Relaxed surfaces of Sc5N2O4 (P-3m1)

Miller indices refer to the conventional cell with roughly a = 3.2 Å, c = 13.6 Å. A slab's termination, or an adsorbate's site, needn't be the most stable one. Unless it was free, the lattice is the bulk crystal's, which may come from another functional.

A (0001) slab (2 N, 4 O and 5 Sc atoms), relaxed in r2SCAN:
11
Lattice="3.2337 0 0 -1.6169 2.8005 0 0 0 26.7693" pbc="T T F"
O 0 1.867 7.392
Sc 1.617 0.933 8.114
O 0 0 9.538
Sc 0 1.867 10.906
N 1.617 0.933 12.044
Sc 0 0 13.385
N 0 1.867 14.726
Sc 1.617 0.933 15.863
O 0 0 17.232
Sc 0 1.867 18.655
O 1.617 0.933 19.377

A (01-12) slab (10 N, 20 O and 25 Sc atoms), relaxed in r2SCAN with the first 20 atoms held:
55
Lattice="3.2337 0 0 0 14.7697 0 0 0 28.4664" pbc="T T F"
Sc 0 3.001 11.962
O 1.617 4.621 12.307
Sc 1.617 9.536 12.31
Sc 0 6.296 12.629
O 0 11.211 12.633
Sc 1.617 12.831 12.978
O 1.617 7.261 13.243
N 0 14.237 13.41
Sc 1.617 1.062 13.766
N 0 2.657 14.121
O 1.617 9.632 14.288
Sc 1.617 4.063 14.553
O 0 5.683 14.898
Sc 0 10.598 14.902
Sc 1.617 7.358 15.221
O 1.617 12.273 15.224
Sc 0 13.893 15.569
O 0 8.323 15.834
N 1.617 0.529 16.002
Sc 0 2.124 16.357
O 0 9.38 8.083
Sc 1.617 10.622 8.215
N 0 12.236 8.429
Sc 1.617 13.729 8.746
O 1.617 6.874 8.871
N 0 0.556 9.046
Sc 1.617 1.93 9.433
Sc 0 7.901 9.472
O 0 3.562 9.707
Sc 1.617 5.139 9.966
O 1.617 10.439 10.258
Sc 0 11.779 10.513
O 0 6.07 10.676
N 1.617 13.272 10.875
Sc 0 0.038 11.246
N 1.617 1.609 11.539
O 0 8.549 11.526
N 1.617 3.693 16.707
O 0 10.672 16.971
Sc 0 5.125 17.065
O 1.617 6.791 17.508
Sc 1.617 11.763 17.639
O 0 13.317 17.633
Sc 0 8.604 17.83
Sc 1.617 0.157 18.111
N 0 1.564 18.506
O 1.617 9.516 18.687
Sc 1.617 3.119 18.806
N 0 4.706 19.206
Sc 1.617 6.077 19.494
O 1.617 12.257 19.71
O 0 7.615 20.008
Sc 1.617 9.022 20.592
Sc 0 12.015 20.802
O 0 10.108 21.269

A (01-13) slab (10 N, 20 O and 25 Sc atoms), relaxed in r2SCAN:
55
Lattice="3.2337 0 0 -1.6169 16.0424 0 0 0 26.1794" pbc="T T F"
O 1.617 7.264 6.852
Sc 0 7.847 7.678
O 1.617 10.072 8.174
Sc 0 11.492 8.312
N 1.617 12.97 8.429
N 0 0.087 8.568
Sc 0 14.571 8.561
Sc 1.617 1.517 8.717
O 0 3.2 8.672
Sc 1.617 4.69 8.742
O 0 5.941 8.831
O 0 8.373 9.694
Sc 1.617 9.459 10.207
O 0 11.264 10.4
Sc 1.617 12.909 10.594
N 0 14.376 10.733
N 1.617 1.587 10.827
Sc 0 6.515 10.827
Sc 1.617 16.007 10.838
O 1.617 4.757 10.855
Sc 0 3.051 10.972
O 1.617 7.478 11.463
O 1.617 9.934 12.198
Sc 0 10.971 12.776
O 1.617 12.695 12.807
Sc 0 14.36 12.925
Sc 1.617 1.467 13.09
N 0 3.136 13.118
N 1.617 15.839 13.061
Sc 1.617 4.616 13.255
O 0 6.28 13.372
Sc 1.617 8.004 13.403
O 0 9.041 13.981
O 0 11.498 14.717
Sc 1.617 15.924 15.207
Sc 0 2.969 15.342
O 0 14.218 15.325
N 1.617 1.346 15.352
N 1.617 4.599 15.446
Sc 1.617 12.461 15.352
Sc 0 6.067 15.585
O 1.617 7.712 15.779
Sc 0 9.517 15.973
O 1.617 10.603 16.486
O 1.617 13.035 17.349
Sc 0 14.286 17.438
Sc 1.617 1.416 17.463
O 1.617 15.775 17.508
N 0 2.847 17.611
Sc 1.617 4.405 17.618
N 0 6.006 17.75
Sc 1.617 7.484 17.868
O 0 8.904 18.005
Sc 1.617 11.129 18.501
O 0 11.712 19.328

A (01-12) slab (10 N, 20 O and 25 Sc atoms), relaxed in r2SCAN:
55
Lattice="3.2337 0 0 0 14.7697 0 0 0 29.4018" pbc="T T F"
O 1.617 8.055 6.947
Sc 0 8.732 7.693
O 1.617 10.311 8.638
Sc 0 11.788 9.083
N 1.617 13.192 9.362
O 0 8.182 9.704
Sc 0 0.003 9.756
N 1.617 1.559 10.012
Sc 0 2.943 10.392
Sc 1.617 9.187 10.485
O 1.617 4.653 10.649
Sc 0 6.169 10.927
O 0 11.188 11.05
O 1.617 7.234 11.479
Sc 1.617 12.784 11.498
N 0 14.224 11.856
Sc 1.617 1.042 12.22
N 0 2.657 12.485
O 1.617 9.531 12.5
Sc 1.617 4.073 12.888
O 0 5.734 13.124
Sc 0 10.474 13.223
Sc 1.617 7.423 13.493
O 1.617 12.184 13.643
Sc 0 13.846 14
O 0 8.383 14.149
N 1.617 0.502 14.392
Sc 0 2.124 14.701
N 1.617 3.746 15.01
O 0 10.635 15.253
Sc 0 5.171 15.402
O 1.617 6.834 15.759
Sc 1.617 11.595 15.909
Sc 0 8.544 16.179
O 0 13.284 16.278
Sc 1.617 0.175 16.514
N 0 1.591 16.917
O 1.617 9.487 16.902
Sc 1.617 3.206 17.181
N 0 4.794 17.546
Sc 1.617 6.234 17.904
O 1.617 11.784 17.922
O 0 7.83 18.352
Sc 0 12.849 18.475
O 1.617 14.365 18.753
Sc 1.617 9.831 18.917
Sc 0 1.305 19.01
N 1.617 2.689 19.39
Sc 0 4.245 19.646
O 0 10.835 19.698
N 1.617 5.825 20.04
Sc 0 7.229 20.319
O 1.617 8.707 20.764
Sc 0 10.286 21.709
O 1.617 10.963 22.455

A (01-11) slab (8 N, 16 O and 20 Sc atoms), relaxed in r2SCAN with the first 20 atoms held:
44
Lattice="3.2337 0 0 -1.6169 13.9505 0 0 0 27.0733" pbc="T T F"
O 1.617 4.33 11.393
O 0 8.324 11.527
N 1.617 13.012 11.52
Sc 0 5.916 12.021
Sc 1.617 0.562 12.165
Sc 1.617 9.159 12.309
N 0 2.063 12.81
O 1.617 6.751 12.803
O 0 10.745 12.937
Sc 1.617 3.365 13.496
Sc 1.617 12.273 13.577
O 0 4.892 14.136
O 1.617 8.886 14.271
N 0 13.574 14.263
Sc 1.617 6.478 14.764
Sc 0 1.124 14.908
Sc 0 9.721 15.053
O 0 7.313 15.546
N 1.617 2.625 15.554
O 1.617 11.307 15.68
O 0 10.011 7.917
Sc 1.617 11.155 8.296
O 1.617 7.671 8.614
N 0 12.599 8.95
Sc 1.617 5.758 8.999
Sc 0 8.604 9.367
Sc 0 0.04 9.55
O 0 6.072 10.002
N 1.617 1.489 10.181
O 1.617 10.262 10.247
Sc 0 2.837 10.75
Sc 0 11.692 10.892
Sc 0 3.945 16.182
Sc 0 12.8 16.323
O 1.617 5.375 16.826
N 0 0.197 16.892
O 0 9.565 17.072
Sc 1.617 1.647 17.523
Sc 0 7.033 17.706
N 0 3.038 18.123
Sc 1.617 9.879 18.074
O 1.617 7.966 18.459
Sc 1.617 4.482 18.777
O 0 5.626 19.156
